Relaxed structures from a DFT study of gaseous C2F5Cl; name: chloropentafluoroethane

They can include metastable forms and fragments. An ion may have rearranged or come apart. Learned potentials proposed many of the starting structures.

The neutral form of the molecule with SMILES FC(F)(F)C(F)(F)Cl (2 C, 1 Cl and 5 F atoms, singlet), relaxed in ωB97X-D3(BJ):
8
pbc="F F F"
F 1.244 0.51 1.176
C 0.791 -0.031 0.045
F 1.179 -1.303 -0.008
F 1.312 0.629 -0.987
C -0.761 0.063 0.02
F -1.242 -0.576 1.093
F -1.11 1.352 0.103
Cl -1.413 -0.643 -1.443

The cation of the molecule with SMILES FC(F)(F)C(F)(F)Cl (2 C, 1 Cl and 5 F atoms, charge +1, doublet), relaxed in ωB97X-D3(BJ):
8
pbc="F F F"
F 1.295 0.502 1.162
C 1.058 -0.054 0.034
F 1.256 -1.317 -0.021
F 1.388 0.617 -1.003
C -1.059 0.082 0.019
F -1.3 -0.55 1.114
F -1.172 1.36 0.122
Cl -1.467 -0.64 -1.427

The anion of the molecule with SMILES FC(F)(F)C(F)(F)Cl (2 C, 1 Cl and 5 F atoms, charge -1, doublet), relaxed in ωB97X-D3(BJ):
8
pbc="F F F"
F 1.166 0.631 1.397
C 0.771 0.063 0.213
F 1.261 -1.182 0.219
F 1.377 0.76 -0.754
C -0.732 0.063 0.034
F -1.315 -0.627 1.038
F -1.197 1.331 0.061
Cl -1.33 -1.039 -2.209

The neutral form of the molecule with SMILES F[C](Cl)C(F)(F)F (2 C, 1 Cl and 4 F atoms, doublet), relaxed in ωB97X-D3(BJ):
7
pbc="F F F"
F 0.911 1.559 -0.433
C 0.765 0.243 -0.371
Cl 2.101 -0.615 0.204
C -0.617 -0.196 0.051
F -0.761 -1.512 -0.12
F -0.86 0.082 1.346
F -1.539 0.44 -0.678

The cation of the molecule with SMILES F[C](Cl)C(F)(F)F (2 C, 1 Cl and 4 F atoms, charge +1, singlet), relaxed in ωB97X-D3(BJ):
7
pbc="F F F"
F 0.935 1.555 -0.102
C 0.805 0.313 -0.004
Cl 2.094 -0.625 0.165
C -0.679 -0.221 -0.021
F -0.668 -1.523 -0.167
F -1.189 0.129 1.145
F -1.298 0.373 -1.015

The anion of the molecule with SMILES F[C](Cl)C(F)(F)F (2 C, 1 Cl and 4 F atoms, charge -1, singlet), relaxed in ωB97X-D3(BJ):
7
pbc="F F F"
F 0.68 1.696 -0.19
C 0.727 0.343 -0.626
Cl 2.1 -0.397 0.372
C -0.526 -0.254 -0.024
F -0.599 -1.588 -0.238
F -0.754 -0.09 1.321
F -1.627 0.291 -0.615

The neutral form of the molecule with SMILES F[C](F)C(F)(F)Cl (2 C, 1 Cl and 4 F atoms, doublet), relaxed in ωB97X-D3(BJ):
7
pbc="F F F"
F 1.62 0.894 0.208
C 0.856 0.013 -0.407
F 1.374 -1.198 -0.375
C -0.613 0.082 -0.034
F -1.305 -0.75 -0.821
F -1.057 1.329 -0.228
Cl -0.875 -0.37 1.658

The cation of the molecule with SMILES F[C](F)C(F)(F)Cl (2 C, 1 Cl and 4 F atoms, charge +1, singlet), relaxed in ωB97X-D3(BJ):
7
pbc="F F F"
F 1.38 1.146 0.423
C 0.856 0.124 -0.046
F 1.616 -0.791 -0.402
C -0.68 -0.037 -0.108
F -0.998 -0.846 -1.092
F -1.24 1.143 -0.244
Cl -0.934 -0.74 1.47

The anion of the molecule with SMILES F[C](F)C(F)(F)Cl (2 C, 1 Cl and 4 F atoms, charge -1, singlet), relaxed in ωB97X-D3(BJ):
7
pbc="F F F"
F 1.732 -0.41 -0.493
C 0.419 -0.332 -0.623
F -0.102 -1.4 -1.198
C -0.293 0.694 -0.21
F -1.603 0.771 -0.34
F 0.231 1.759 0.364
Cl -0.384 -1.082 2.5
